Crystal record: FrTlMnF5 (Pmmm)

This crystal was modelled from FrRbMnF5 (Pmmm; itself a constructed crystal) by replacing Rb by Tl.

How was it computed?
HSE06: hybrid DFT, gave the structure
r2SCAN: meta-GGA DFT, relaxed for itself

Computing times, on virtual CPUs of a shared AMD EPYC server
Method | k-points | One run
HSE06 | 2×2×2 | 46 s on 2 CPUs
r2SCAN | 4×4×4 | 51 s on 2 CPUs
r2SCAN+rVV10 | 4×4×4 | 35 s on 2 CPUs
Hartree-Fock | 2×2×2 | 91 s on 2 CPUs
One run is the wall time to compute the 16-atom cell from scratch, at fixed geometry with those k-points, plus any analysis of its bands, orbitals and charges, which differs between methods. Semilocal runs correct the energies, forces and stresses of HSE06 and Hartree-Fock for a coarse k-mesh, and a single run's time leaves them out.

Spin-orbit coupling is left out of the properties listed below, though the crystal holds Tl. The formation energy's elemental references include antiferromagnetic fcc Mn. The HSE06 k-mesh is coarse, which can put its gap about 0.05 eV off. Bulk FrTlMnF5 was computed with one antiparallel order, which can lower its symmetry. At its relaxed geometry under PBEsol, the parallel order ends about 80 meV per magnetic atom higher, and no other order was tried.

Where are the atoms?
The crystal is orthorhombic (Pmmm). Its 16-atom cell in POSCAR format:
FrTlMnF5
1.0
-4.2489 -6.0991 0
-4.2489 6.0991 0
-4.2489 0 -6.7006
F Mn Tl Fr
10 2 2 2
Direct
0.25 0.25 0.5
0.7943 0.0101 0.6955
0.7057 0.4899 0.3045
0.5101 0.2943 0.6955
0.9899 0.2057 0.3045
0.75 0.75 0.5
0.2943 0.5101 0.6955
0.2057 0.9899 0.3045
0.0101 0.7943 0.6955
0.4899 0.7057 0.3045
0 0 0.5
0.5 0.5 0.5
0 0.5 0.5
0.5 0 0.5
0 0 0
0.5 0.5 0

What does the calculation predict?
Method | Band gap (eV) | Formation energy (eV/atom) | Volume per atom (Å³) | Bulk modulus (GPa)
HSE06 | 4.16 | −2.588 | 21.71 | 22
r2SCAN | 1.73 | −2.719 | 20.71 | 26

In HSE06 the gap is nearly direct. Hartree-Fock typically makes a semiconductor's gap 5.9 eV too wide. Hartree-Fock in a DFT program disagrees on the band gap, giving 11.41 eV.

What is known of its stability?
At 0 K, PBEsol in a DFT program finds no imaginary vibration at the zone centre, though Hartree-Fock in a DFT program finds a vibration that is very soft or unstable.